Relaxed structures: PtAl2 with Pb on 3 of 14 Al sites

The cell and atoms relaxed within their starting symmetry. The learned potential PET-MAD chose the sites of any additives.

The crystal (Al11Pb3Pt7), relaxed in r2SCAN:
21
Lattice="7.4656 -0.0298 0.0077 -1.274 7.3432 -0.0266 -1.2309 -1.4873 7.242" pbc="T T T"
Al 6.218 2.233 0.218
Al 3.677 6.925 0.757
Pt 3.68 1.749 0.98
Al 2.469 4.245 1.224
Al 1.283 1.559 1.557
Pt 0.14 3.748 1.847
Pb -1.217 6.182 2.304
Pb 4.896 3.322 2.837
Pt 3.552 5.755 3.115
Al 3.651 0.58 3.391
Al 1.298 5.231 3.951
Pt 1.381 0.096 4.348
Pb 0.066 2.465 4.352
Al 6.09 -0.264 4.954
Pt 4.851 2.008 5.307
Al 3.693 4.373 5.485
Al 2.531 1.602 6.068
Pt 1.318 4 6.281
Al 1.274 -1.156 6.484
Al -1.255 3.557 6.917
Pt 6.248 -1.467 7.103
